Relaxed point defects in SnGe4O9 (C2)

Each is one defect in a periodic cell, named by the atoms that it adds and removes. Nearby atoms may have rearranged, and its site needn't be the most stable one. Unless it was free, the lattice is the bulk crystal's, which may come from another functional.

F in place of one O atom (FGe20O44Sn5, charge -1), loosely relaxed in HSE06:
70
Lattice="0.254 -5.7523 -8.4345 0.254 5.7523 -8.4345 9.3578 0 -4.1571" pbc="T T T"
O 9.024 -2.055 -17.415
O 5.408 0.916 -17.364
Sn 8.073 -0.211 -16.75
O 6.807 -2.001 -16.198
O 2.911 0.928 -16.246
Ge 8.88 3.461 -15.553
Ge 5.194 -2.299 -15.543
O 8.742 -3.612 -15.2
O 5.057 2.212 -15.216
O 4.711 -0.768 -14.771
Ge 3.157 0.148 -14.694
O 1.754 -0.928 -14.646
O 9.111 -0.816 -14.637
O 8.604 2.213 -14.373
Ge 8.584 -2.392 -13.975
Ge 1.527 -2.481 -13.426
O 6.948 -2.045 -13.329
O 3.481 1.015 -13.212
Ge 9.495 2.164 -12.796
Ge 5.824 -3.513 -12.716
Sn 5.92 -0.12 -12.709
O 9.51 -2.894 -12.574
Ge 2.231 2.276 -12.642
O 5.875 2.884 -12.634
O 8.307 0.935 -12.099
O 4.793 -1.982 -12.045
O 1.03 0.999 -12.038
O 8.511 3.632 -12.014
O 1.993 -1.577 -11.678
Ge 6.896 3.395 -11.311
O 6.563 -3.695 -10.979
O 3.153 2.295 -11.034
Ge 3.557 -2.002 -10.765
Ge 1.45 -0.065 -10.707
Ge 5.043 -5.444 -10.552
O 7.176 -0.926 -10.614
Ge 8.606 0.152 -10.56
O 6.45 4.967 -10.622
O 3.477 5.041 -10.541
O 3.094 -3.542 -10.059
O 3.226 -0.365 -10.076
O 6.752 2.198 -10.075
Ge 6.603 -2.395 -9.802
Ge 2.925 3.505 -9.825
O 4.958 -2.082 -9.24
O 1.403 0.902 -9.157
O 1.286 3.709 -9.153
O 8.831 0.93 -9.027
O 7.653 -2.81 -8.485
Ge 3.907 -3.571 -8.383
Ge 7.644 2.243 -8.443
O 3.874 2.983 -8.433
Sn 0.299 5.474 -8.16
Sn 3.288 0.283 -8.023
O 6.346 1.048 -7.859
O 2.797 -2.064 -7.808
Ge 1.208 -2.396 -7.112
F 1.085 2.087 -7.052
O 0.761 -0.788 -6.495
O 8.152 -0.759 -6.387
Ge 6.674 0.229 -6.356
O 5.235 -0.813 -6.265
O 4.672 2.232 -5.895
O 1.07 -3.574 -5.844
Ge 4.67 -2.312 -5.56
O 3.048 -1.966 -4.903
O 6.848 1.029 -4.814
Sn 2.133 -0.065 -4.103
O 4.353 0.928 -3.707
O 0.904 -1.996 -3.576

Sb in place of one Sn atom (Ge20O45SbSn4, charge +1), loosely relaxed in r2SCAN:
70
Lattice="0.254 -5.7523 -8.4345 0.254 5.7523 -8.4345 9.3578 0 -4.1571" pbc="T T T"
O 8.977 -1.955 -17.463
O 5.381 1.031 -17.394
Sn 7.927 -0.112 -16.725
O 2.852 0.898 -16.423
O 6.833 -1.994 -16.148
Ge 5.203 -2.279 -15.473
Ge 8.922 3.442 -15.461
O 8.76 -3.577 -15.155
O 4.735 2.059 -15.129
O 1.713 -0.705 -14.855
Ge 3.309 0.425 -14.768
O 9.154 -0.806 -14.668
O 4.689 -0.739 -14.739
O 8.783 2.22 -14.217
Ge 8.624 -2.351 -13.926
O 7.006 -2.005 -13.255
O 3.427 0.909 -13.089
O 2.294 -2.694 -12.734
O 6.023 2.941 -12.68
Ge 5.924 -3.502 -12.635
Sn 5.929 -0.129 -12.586
Ge 2.236 2.266 -12.61
O 9.573 -2.89 -12.548
O 0.943 1.026 -12.063
O 8.364 0.996 -12.002
O 4.882 -1.993 -11.944
O 8.608 3.806 -11.905
Ge 3.233 -2.257 -11.329
Ge 6.94 3.456 -11.27
O 6.726 -3.623 -10.922
O 3.068 2.2 -10.937
Ge 4.999 -5.477 -10.535
O 7.125 -0.82 -10.472
O 2.771 -0.73 -10.544
Ge 1.267 0.242 -10.525
Ge 8.601 0.204 -10.454
O 3.495 5.003 -10.541
O 6.452 4.987 -10.51
O 2.996 -3.529 -10.154
O 6.794 2.216 -10.054
Ge 3.014 3.483 -9.767
Ge 6.607 -2.36 -9.717
O 4.982 -2.02 -9.055
O 1.375 3.847 -9.067
O 1.527 1.007 -8.97
O 8.908 1.029 -8.946
Ge 3.832 -3.477 -8.508
Sn 4.004 -0.085 -8.38
Ge 0.264 2.217 -8.41
Ge 7.642 2.265 -8.378
O 3.965 2.971 -8.402
O 7.597 -2.79 -8.33
Sb 0.487 5.512 -8.272
O 2.823 -1.984 -7.819
O 6.418 0.961 -7.832
Ge 1.237 -2.317 -7.084
O 1.161 2.245 -6.794
O 5.273 -0.898 -6.362
O 0.724 -0.813 -6.304
Ge 6.727 0.203 -6.277
O 8.238 -0.766 -6.243
O 1.262 -3.619 -5.91
O 4.805 2.208 -5.851
Ge 0.965 3.494 -5.594
Ge 4.667 -2.352 -5.536
O 3.087 -1.987 -4.812
O 6.915 0.974 -4.721
Sn 2.032 -0.065 -4.175
O 4.403 0.989 -3.663
O 0.915 -1.995 -3.572

Sb in place of one Sn atom (Ge20O45SbSn4, charge -1), loosely relaxed in r2SCAN:
70
Lattice="0.254 -5.7523 -8.4345 0.254 5.7523 -8.4345 9.3578 0 -4.1571" pbc="T T T"
Sb 9.368 0.142 -20.293
O 9.004 -2.029 -17.48
Sn 8.208 0.202 -17.465
O 5.451 1.031 -17.432
O 2.976 1.024 -16.279
O 6.835 -2.03 -16.199
Ge 5.263 -2.369 -15.516
Ge 8.91 3.412 -15.472
O 5.111 2.246 -15.218
O 8.669 -3.669 -15.108
Ge 3.244 0.188 -14.78
O 1.759 -0.827 -14.726
O 4.708 -0.849 -14.732
O 9.223 -0.894 -14.645
O 8.75 2.145 -14.286
Ge 8.634 -2.377 -13.931
O 7.005 -2.043 -13.281
O 3.524 0.973 -13.233
O 2.282 -2.837 -12.652
Sn 5.947 -0.119 -12.735
O 5.918 2.882 -12.658
Ge 5.918 -3.509 -12.601
Ge 2.292 2.241 -12.635
O 9.524 -2.88 -12.483
O 1.038 0.965 -12.101
O 8.375 1.049 -12.057
O 4.876 -1.991 -11.974
O 8.484 3.803 -11.937
Ge 3.26 -2.309 -11.293
Ge 6.871 3.374 -11.279
O 6.793 -3.533 -10.951
O 3.182 2.195 -11
O 2.795 -0.75 -10.579
Ge 4.841 -5.545 -10.493
O 7.151 -0.75 -10.528
Ge 1.253 0.187 -10.541
Ge 8.627 0.281 -10.502
O 6.273 4.882 -10.55
O 3.366 4.962 -10.497
O 3.078 -3.531 -10.065
O 6.791 2.13 -10.068
Ge 6.648 -2.27 -9.751
Ge 2.906 3.392 -9.748
O 5.039 -1.953 -9.061
O 1.306 3.697 -9.117
O 1.529 0.971 -9.003
O 8.895 1.017 -8.935
O 7.743 -2.8 -8.484
Ge 0.293 2.285 -8.483
Ge 3.957 -3.47 -8.412
Sn 3.986 -0.049 -8.387
Ge 7.619 2.296 -8.383
O 3.926 2.927 -8.39
O 6.381 0.969 -7.86
O 2.862 -1.969 -7.778
Ge 1.266 -2.313 -7.068
O 1.116 2.155 -6.794
O 8.117 -0.817 -6.37
O 0.736 -0.78 -6.322
O 5.182 -0.727 -6.255
Ge 6.723 0.251 -6.294
O 1.141 -3.568 -5.858
O 4.867 2.135 -5.849
Ge 4.683 -2.284 -5.556
Ge 0.992 3.366 -5.553
O 3.056 -1.99 -4.881
O 6.927 0.903 -4.65
Sn 1.909 -0.134 -4.149
O 4.394 1.01 -3.607
O 0.933 -2.039 -3.55

Sb in place of one Sn atom (Ge20O45SbSn4, atomic moments summing to 0.5 μB), loosely relaxed in r2SCAN:
70
Lattice="0.254 -5.7523 -8.4345 0.254 5.7523 -8.4345 9.3578 0 -4.1571" pbc="T T T"
Sb 9.409 0.105 -20.528
O 8.99 -2.018 -17.47
O 5.471 0.982 -17.395
Sn 7.937 -0.052 -16.968
O 2.964 1.006 -16.289
O 6.834 -1.977 -16.219
Ge 5.247 -2.35 -15.514
Ge 8.896 3.463 -15.454
O 5.1 2.218 -15.199
O 8.635 -3.635 -15.127
Ge 3.224 0.195 -14.767
O 4.688 -0.853 -14.719
O 1.723 -0.803 -14.743
O 9.189 -0.846 -14.722
O 8.731 2.195 -14.268
Ge 8.646 -2.339 -13.953
O 7.048 -1.997 -13.244
O 3.49 0.974 -13.22
O 2.282 -2.831 -12.668
Ge 5.98 -3.485 -12.577
Sn 5.945 -0.091 -12.646
Ge 2.241 2.241 -12.65
O 5.898 2.931 -12.641
O 0.995 0.969 -12.103
O 8.355 1.05 -12.062
O 4.889 -2.006 -11.982
O 8.487 3.833 -11.958
Ge 3.275 -2.346 -11.302
Ge 6.872 3.423 -11.28
O 3.105 2.172 -10.989
O 6.851 -3.537 -10.94
O 2.777 -0.804 -10.564
Ge 1.287 0.201 -10.557
Ge 4.871 -5.525 -10.503
O 7.155 -0.749 -10.507
Ge 8.648 0.266 -10.521
O 3.425 4.936 -10.533
O 6.359 4.95 -10.519
O 3.138 -3.595 -10.09
O 6.781 2.176 -10.076
Ge 2.912 3.4 -9.751
Ge 6.675 -2.284 -9.733
O 5.041 -1.989 -9.079
O 1.315 3.724 -9.094
O 1.505 0.96 -9
O 8.901 1.008 -8.952
Ge 0.285 2.282 -8.488
Ge 3.969 -3.494 -8.408
O 0.26 -2.899 -8.429
O 7.678 -2.808 -8.401
Sn 3.993 -0.092 -8.413
Ge 7.63 2.266 -8.413
O 3.941 2.923 -8.396
O 6.38 0.974 -7.898
O 2.884 -1.996 -7.782
Ge 1.276 -2.332 -7.094
O 1.08 2.172 -6.791
O 0.748 -0.791 -6.363
O 8.111 -0.76 -6.332
O 5.169 -0.73 -6.279
Ge 6.676 0.29 -6.306
O 1.107 -3.572 -5.877
O 5.013 2.117 -5.874
Ge 4.667 -2.285 -5.562
Ge 0.989 3.397 -5.559
O 3.036 -2.001 -4.892
O 6.979 0.9 -4.652
Sn 1.932 -0.146 -4.176
O 0.908 -2.012 -3.563
O 4.454 1.016 -3.626

Sb in place of one Sn atom (Ge20O45SbSn4, charge +1), loosely relaxed in HSE06:
70
Lattice="0.254 -5.7523 -8.4345 0.254 5.7523 -8.4345 9.3578 0 -4.1571" pbc="T T T"
O 8.982 -1.956 -17.461
O 5.379 1.03 -17.399
Sn 7.927 -0.119 -16.727
O 2.859 0.898 -16.411
O 6.828 -1.996 -16.154
Ge 5.204 -2.279 -15.476
Ge 8.921 3.444 -15.46
O 8.75 -3.566 -15.16
O 4.727 2.07 -15.134
O 1.724 -0.716 -14.856
O 4.681 -0.741 -14.752
Ge 3.312 0.428 -14.761
O 9.161 -0.812 -14.658
O 8.796 2.231 -14.214
Ge 8.623 -2.354 -13.925
O 7.012 -2.003 -13.251
O 3.423 0.911 -13.091
O 2.291 -2.688 -12.732
O 6.023 2.95 -12.677
Ge 5.926 -3.498 -12.637
O 9.575 -2.89 -12.552
Sn 5.924 -0.135 -12.585
Ge 2.235 2.262 -12.608
O 0.946 1.023 -12.057
O 8.369 0.996 -11.995
O 4.876 -1.993 -11.948
O 8.606 3.809 -11.909
Ge 3.235 -2.257 -11.331
Ge 6.943 3.463 -11.272
O 6.719 -3.608 -10.924
O 3.059 2.21 -10.936
O 2.76 -0.736 -10.551
Ge 4.996 -5.472 -10.535
O 7.131 -0.823 -10.462
Ge 1.266 0.242 -10.525
Ge 8.601 0.202 -10.453
O 3.504 4.997 -10.537
O 6.443 4.988 -10.52
O 3.009 -3.523 -10.158
O 6.804 2.229 -10.056
Ge 3.014 3.484 -9.767
Ge 6.609 -2.359 -9.714
O 1.384 3.85 -9.058
O 4.991 -2.022 -9.045
O 1.518 1.007 -8.975
O 8.901 1.027 -8.953
Ge 3.836 -3.478 -8.514
Sn 4.003 -0.092 -8.383
Ge 0.262 2.216 -8.407
Ge 7.641 2.265 -8.379
O 3.964 2.98 -8.402
O 7.598 -2.786 -8.329
Sb 0.497 5.486 -8.26
O 2.819 -1.995 -7.822
O 6.422 0.961 -7.828
Ge 1.235 -2.323 -7.089
O 1.152 2.252 -6.793
O 5.276 -0.905 -6.353
O 0.716 -0.822 -6.316
Ge 6.725 0.203 -6.278
O 8.227 -0.771 -6.249
O 1.264 -3.61 -5.907
O 4.81 2.219 -5.852
Ge 0.963 3.489 -5.59
Ge 4.666 -2.355 -5.531
O 3.09 -1.994 -4.809
O 6.905 0.977 -4.73
Sn 2.035 -0.076 -4.174
O 4.411 0.993 -3.658
O 0.909 -2.002 -3.577

Sb in place of one Sn atom (Ge20O45SbSn4, atomic moments summing to 0.5 μB), loosely relaxed in HSE06:
70
Lattice="0.254 -5.7523 -8.4345 0.254 5.7523 -8.4345 9.3578 0 -4.1571" pbc="T T T"
Sb 9.393 0.093 -20.536
O 8.991 -2.019 -17.466
O 5.463 0.982 -17.399
Sn 7.93 -0.064 -16.95
O 2.972 1.009 -16.284
O 6.83 -1.987 -16.217
Ge 5.245 -2.352 -15.515
Ge 8.897 3.459 -15.457
O 5.09 2.228 -15.198
O 8.637 -3.625 -15.131
Ge 3.218 0.197 -14.769
O 4.676 -0.858 -14.73
O 9.196 -0.854 -14.709
O 1.721 -0.802 -14.744
O 8.74 2.2 -14.27
Ge 8.649 -2.345 -13.949
O 7.055 -2.004 -13.239
O 3.482 0.973 -13.226
O 2.278 -2.82 -12.669
Ge 2.242 2.241 -12.651
Ge 5.978 -3.484 -12.573
Sn 5.944 -0.1 -12.644
O 5.9 2.941 -12.638
O 1.002 0.969 -12.097
O 8.363 1.053 -12.057
O 4.883 -2.008 -11.988
O 8.481 3.842 -11.964
Ge 3.275 -2.344 -11.307
Ge 6.875 3.425 -11.28
O 3.097 2.183 -10.99
O 6.841 -3.533 -10.938
O 2.769 -0.807 -10.574
Ge 1.287 0.201 -10.557
Ge 4.877 -5.522 -10.504
O 7.167 -0.756 -10.501
Ge 8.648 0.269 -10.521
O 3.438 4.934 -10.525
O 6.357 4.947 -10.521
O 3.148 -3.581 -10.091
O 6.79 2.185 -10.076
Ge 2.915 3.403 -9.751
Ge 6.675 -2.285 -9.732
O 5.049 -1.991 -9.075
O 1.323 3.714 -9.095
O 1.499 0.957 -9.005
O 8.897 1.007 -8.958
Ge 0.289 2.284 -8.492
Ge 3.968 -3.491 -8.407
O 0.261 -2.9 -8.427
O 7.677 -2.806 -8.401
Sn 3.992 -0.1 -8.413
Ge 7.632 2.263 -8.413
O 3.945 2.927 -8.399
O 6.386 0.975 -7.89
O 2.877 -1.997 -7.786
Ge 1.276 -2.334 -7.094
O 1.068 2.187 -6.792
O 0.738 -0.796 -6.375
O 8.104 -0.768 -6.342
O 5.179 -0.737 -6.268
Ge 6.678 0.284 -6.309
O 1.116 -3.565 -5.877
O 5.018 2.129 -5.869
Ge 4.664 -2.287 -5.558
Ge 0.985 3.403 -5.559
O 3.042 -2.003 -4.884
O 6.977 0.899 -4.661
Sn 1.932 -0.152 -4.171
O 0.903 -2.015 -3.566
O 4.463 1.013 -3.622

Sb in place of one Sn atom (Ge20O45SbSn4, charge -1), loosely relaxed in HSE06:
70
Lattice="0.254 -5.7523 -8.4345 0.254 5.7523 -8.4345 9.3578 0 -4.1571" pbc="T T T"
Sb 9.356 0.113 -20.284
O 9.006 -2.032 -17.477
Sn 8.214 0.186 -17.474
O 5.441 1.029 -17.434
O 2.982 1.026 -16.277
O 6.83 -2.046 -16.198
Ge 5.259 -2.371 -15.52
Ge 8.906 3.416 -15.47
O 5.09 2.249 -15.213
O 8.677 -3.649 -15.117
Ge 3.237 0.195 -14.782
O 4.695 -0.852 -14.747
O 1.748 -0.818 -14.717
O 9.23 -0.887 -14.632
O 8.75 2.163 -14.279
Ge 8.642 -2.374 -13.935
O 7.022 -2.042 -13.27
O 3.507 0.969 -13.235
O 2.28 -2.831 -12.653
Sn 5.956 -0.129 -12.741
O 5.92 2.884 -12.657
Ge 5.925 -3.504 -12.597
Ge 2.284 2.241 -12.64
O 9.544 -2.875 -12.501
O 1.035 0.967 -12.097
O 8.381 1.05 -12.052
O 4.874 -1.993 -11.988
O 8.476 3.816 -11.936
Ge 3.265 -2.309 -11.301
Ge 6.87 3.375 -11.278
O 3.153 2.198 -11.001
O 6.788 -3.528 -10.943
O 2.79 -0.757 -10.592
O 6.267 4.881 -10.56
Ge 4.846 -5.538 -10.495
O 7.161 -0.754 -10.517
Ge 1.261 0.187 -10.545
Ge 8.63 0.283 -10.503
O 3.382 4.955 -10.497
O 3.094 -3.518 -10.069
O 6.795 2.143 -10.067
Ge 6.653 -2.268 -9.746
Ge 2.908 3.394 -9.748
O 5.048 -1.958 -9.057
O 1.315 3.684 -9.114
O 1.521 0.967 -9.009
O 8.887 1.012 -8.94
O 7.726 -2.801 -8.469
Ge 0.295 2.287 -8.486
Ge 3.955 -3.472 -8.413
Sn 3.994 -0.066 -8.386
Ge 7.62 2.291 -8.381
O 3.932 2.925 -8.396
O 2.858 -1.971 -7.78
O 6.386 0.965 -7.847
Ge 1.265 -2.312 -7.076
O 1.104 2.174 -6.793
O 8.113 -0.813 -6.385
O 0.727 -0.786 -6.336
Ge 6.722 0.247 -6.288
O 5.196 -0.743 -6.242
O 1.145 -3.558 -5.863
O 4.884 2.147 -5.844
Ge 4.677 -2.291 -5.549
Ge 0.989 3.373 -5.55
O 3.06 -1.994 -4.868
O 6.928 0.901 -4.649
Sn 1.903 -0.143 -4.134
O 0.92 -2.039 -3.556
O 4.407 1.012 -3.604

Ga in place of one Sn atom (GaGe20O45Sn4, charge -1), loosely relaxed in r2SCAN:
70
Lattice="0.254 -5.7523 -8.4345 0.254 5.7523 -8.4345 9.3578 0 -4.1571" pbc="T T T"
O 8.93 -2.033 -17.502
O 5.489 0.949 -17.311
Sn 7.851 -0.106 -16.909
O 2.992 1.064 -16.257
O 6.8 -1.965 -16.188
Ge 5.175 -2.24 -15.514
Ge 8.906 3.397 -15.49
O 8.597 -3.656 -15.168
O 5.172 2.262 -15.15
O 9.115 -0.878 -14.722
O 1.758 -0.828 -14.651
O 4.707 -0.703 -14.748
Ge 3.153 0.255 -14.72
O 8.697 2.18 -14.263
Ge 8.574 -2.394 -13.945
O 6.97 -2.004 -13.267
O 3.528 0.994 -13.168
Ge 5.841 -3.473 -12.681
Sn 5.874 -0.045 -12.675
Ge 2.277 2.254 -12.597
Ge 9.601 2.277 -12.604
O 5.93 3.024 -12.619
O 2.11 -2.866 -12.538
O 8.364 0.982 -12.052
O 4.784 -1.958 -12.042
O 1.023 0.991 -12.045
O 8.557 3.742 -11.919
Ge 3.219 -2.333 -11.286
Ge 6.931 3.501 -11.265
O 3.19 2.238 -10.98
O 6.551 -3.616 -10.929
Ge 4.928 -5.383 -10.513
O 2.701 -0.836 -10.499
O 7.175 -0.833 -10.549
Ge 1.212 0.167 -10.513
Ge 8.668 0.179 -10.532
O 3.454 5.03 -10.527
O 6.409 5.042 -10.51
O 3.308 -3.618 -10.094
O 6.665 2.25 -10.072
Ge 2.924 3.482 -9.783
Ge 6.65 -2.322 -9.748
O 1.304 3.736 -9.116
O 5.082 -1.949 -9
O 1.479 0.989 -8.999
O 8.825 0.994 -8.992
O 7.757 -2.853 -8.496
O 0.288 -2.813 -8.467
Ge 7.569 2.257 -8.459
O 3.925 3.016 -8.42
Ga 0.259 5.602 -8.443
Ge 4.027 -3.47 -8.343
Sn 4.037 -0.038 -8.317
O 6.32 0.983 -7.892
O 2.916 -2.004 -7.742
Ge 1.298 -2.39 -7.096
O 1.134 2.156 -6.773
O 8.126 -0.802 -6.387
O 0.762 -0.858 -6.342
O 5.181 -0.689 -6.294
Ge 6.744 0.298 -6.32
O 4.725 2.248 -5.894
O 1.189 -3.615 -5.849
Ge 4.694 -2.227 -5.534
Ge 0.957 3.378 -5.545
O 3.063 -1.963 -4.86
O 6.863 1.044 -4.746
Sn 2.032 -0.116 -4.121
O 4.364 0.957 -3.715
O 0.94 -2.028 -3.52

Ga in place of one Sn atom (GaGe20O45Sn4, charge +1), loosely relaxed in r2SCAN:
70
Lattice="0.254 -5.7523 -8.4345 0.254 5.7523 -8.4345 9.3578 0 -4.1571" pbc="T T T"
O 8.906 -2.053 -17.482
O 5.529 0.981 -17.321
Sn 7.734 -0.082 -16.968
O 6.741 -1.969 -16.259
O 3.03 0.996 -16.29
Ge 5.184 -2.267 -15.469
Ge 8.947 3.369 -15.518
O 5.137 2.261 -15.128
O 9.237 -0.94 -14.704
Ge 3.048 0.313 -14.678
O 4.592 -0.817 -14.62
O 1.618 -0.715 -14.619
O 1.595 2.061 -14.292
O 8.658 2.293 -14.181
Ge 8.677 -2.424 -13.923
O 7.131 -2.028 -13.153
O 3.548 0.954 -13.088
Ga 8.93 5.159 -13.037
Sn 5.777 0.024 -12.756
O 5.951 3.029 -12.673
O 2.167 -2.838 -12.597
Ge 9.605 2.241 -12.577
Ge 6.027 -3.424 -12.529
Ge 2.346 2.294 -12.544
O 4.866 -1.995 -12.033
O 8.386 0.984 -12.048
O 1.023 1.124 -11.968
O 8.459 3.826 -11.862
Ge 3.268 -2.348 -11.322
Ge 6.786 3.521 -11.233
O 6.809 -3.582 -10.887
O 3.186 2.376 -10.891
Ge 4.797 -5.336 -10.493
O 2.771 -0.828 -10.537
O 7.098 -0.763 -10.476
Ge 8.621 0.148 -10.537
Ge 1.272 0.169 -10.524
O 6.285 5.036 -10.46
O 3.346 5.119 -10.507
O 3.367 -3.658 -10.142
O 6.678 2.205 -10.116
Ge 6.668 -2.289 -9.708
Ge 2.862 3.612 -9.69
O 1.162 3.948 -9.106
O 5.07 -1.977 -9.008
O 8.888 0.997 -9.02
O 1.519 1.06 -9.034
O 0.376 -3.065 -8.505
Ge 7.578 2.243 -8.502
O 7.713 -2.874 -8.432
Sn 4.046 -0.065 -8.414
Ge 4.03 -3.483 -8.331
O 3.727 3.073 -8.247
O 6.372 0.906 -8.017
O 2.905 -2.017 -7.777
Ge 1.308 -2.472 -7.125
O 1.148 2.263 -6.808
O 8.209 2.05 -6.701
O 0.686 -0.96 -6.368
O 8.123 -0.774 -6.4
O 5.195 -0.633 -6.306
Ge 6.656 0.489 -6.333
O 5.244 2.099 -5.911
Ge 4.702 -2.173 -5.566
Ge 0.936 3.451 -5.543
O 3.085 -1.948 -4.851
O 7.201 0.733 -4.621
Sn 1.936 -0.114 -4.316
O 4.561 0.993 -3.725
O 0.94 -1.967 -3.577

Ga in place of one Sn atom (GaGe20O45Sn4, atomic moments summing to 0.7 μB), loosely relaxed in r2SCAN:
70
Lattice="0.254 -5.7523 -8.4345 0.254 5.7523 -8.4345 9.3578 0 -4.1571" pbc="T T T"
O 8.912 -2.042 -17.491
O 5.517 0.957 -17.308
Sn 7.765 -0.072 -16.966
O 3.019 1.012 -16.294
O 6.757 -1.95 -16.243
Ge 5.183 -2.266 -15.482
Ge 8.925 3.463 -15.437
O 5.15 2.268 -15.14
O 9.202 -0.925 -14.727
O 4.586 -0.809 -14.655
Ge 3.045 0.293 -14.704
O 1.634 -0.758 -14.649
O 1.546 2.069 -14.304
O 8.677 2.234 -14.232
Ge 8.638 -2.4 -13.932
O 7.08 -2.01 -13.184
O 3.542 0.963 -13.137
Ga 9.189 5.39 -12.842
Sn 5.779 -0.025 -12.745
Ge 6.023 -3.478 -12.563
O 2.155 -2.85 -12.587
Ge 2.314 2.265 -12.567
O 5.911 3.034 -12.633
O 8.378 1.009 -12.051
O 4.855 -2.003 -12.044
O 1.048 1.034 -12.021
O 8.494 3.817 -11.938
Ge 3.273 -2.372 -11.319
Ge 6.858 3.531 -11.261
O 6.759 -3.564 -10.868
O 3.206 2.295 -10.944
Ge 4.823 -5.368 -10.485
O 2.759 -0.861 -10.527
O 7.108 -0.747 -10.502
Ge 1.268 0.146 -10.533
Ge 8.634 0.179 -10.541
O 3.394 5.049 -10.512
O 6.342 5.055 -10.488
O 3.344 -3.665 -10.12
O 6.675 2.244 -10.106
Ge 6.668 -2.258 -9.707
Ge 2.903 3.517 -9.728
O 1.233 3.795 -9.149
O 5.058 -1.968 -9.016
O 1.503 1.003 -9.026
O 8.88 1.016 -9.015
O 0.345 -2.983 -8.499
Ge 0.255 2.258 -8.453
Ge 7.57 2.254 -8.492
O 7.718 -2.744 -8.399
Sn 4.035 -0.068 -8.392
Ge 4.028 -3.483 -8.335
O 3.814 3.006 -8.311
O 6.384 0.894 -7.997
O 2.902 -2.016 -7.767
Ge 1.297 -2.444 -7.118
O 1.142 2.225 -6.807
O 8.218 2.066 -6.703
O 0.691 -0.934 -6.356
O 5.19 -0.651 -6.305
Ge 6.668 0.461 -6.312
O 8.135 -0.728 -6.247
O 5.132 2.119 -5.928
Ge 4.699 -2.188 -5.556
Ge 0.937 3.418 -5.548
O 3.063 -1.963 -4.872
O 7.013 0.891 -4.618
Sn 1.962 -0.139 -4.244
O 4.474 1.012 -3.693
O 0.934 -1.99 -3.55

Ga in place of one Sn atom (GaGe20O45Sn4, charge +1), loosely relaxed in HSE06:
70
Lattice="0.254 -5.7523 -8.4345 0.254 5.7523 -8.4345 9.3578 0 -4.1571" pbc="T T T"
O 8.919 -2.053 -17.468
O 5.524 0.992 -17.325
Sn 7.726 -0.087 -16.963
O 6.738 -1.976 -16.259
O 3.044 0.993 -16.282
Ge 5.187 -2.279 -15.477
Ge 8.944 3.379 -15.525
O 5.119 2.268 -15.121
O 9.238 -0.94 -14.673
Ge 3.058 0.307 -14.684
O 4.587 -0.841 -14.619
O 1.631 -0.715 -14.608
O 1.603 2.083 -14.291
O 8.689 2.299 -14.193
Ge 8.675 -2.425 -13.912
O 7.123 -2.048 -13.154
O 3.546 0.962 -13.1
Ga 8.892 5.141 -13.06
Sn 5.76 0.018 -12.754
O 5.941 3.026 -12.658
O 2.184 -2.839 -12.613
Ge 6.02 -3.423 -12.523
Ge 2.337 2.294 -12.546
O 4.855 -2.002 -12.04
O 8.392 0.994 -12.047
O 1.034 1.1 -11.975
O 8.443 3.834 -11.88
Ge 3.263 -2.351 -11.325
Ge 6.79 3.523 -11.232
O 6.791 -3.573 -10.883
O 3.141 2.378 -10.882
Ge 4.803 -5.335 -10.489
O 2.769 -0.835 -10.546
O 7.117 -0.77 -10.471
Ge 1.275 0.166 -10.523
Ge 8.625 0.158 -10.54
O 6.276 5.025 -10.454
O 3.361 5.115 -10.495
O 3.374 -3.649 -10.14
O 6.702 2.212 -10.119
Ge 6.669 -2.285 -9.709
Ge 2.851 3.619 -9.686
O 1.159 3.959 -9.095
O 5.074 -1.98 -9.007
O 8.891 0.995 -9.023
O 1.512 1.051 -9.032
O 0.369 -3.06 -8.497
Ge 7.587 2.242 -8.504
O 7.705 -2.861 -8.427
Sn 4.054 -0.078 -8.411
Ge 0.253 2.243 -8.425
Ge 4.026 -3.482 -8.326
O 3.742 3.07 -8.263
O 6.384 0.905 -8.018
O 2.896 -2.021 -7.792
Ge 1.304 -2.463 -7.127
O 1.126 2.279 -6.81
O 8.198 2.063 -6.7
O 0.691 -0.947 -6.389
O 8.12 -0.772 -6.407
O 5.219 -0.645 -6.294
Ge 6.653 0.507 -6.335
O 5.255 2.092 -5.911
Ge 4.705 -2.177 -5.556
Ge 0.941 3.461 -5.541
O 3.089 -1.951 -4.847
O 7.215 0.719 -4.631
Sn 1.943 -0.117 -4.306
O 4.567 0.991 -3.716
O 0.927 -1.969 -3.592
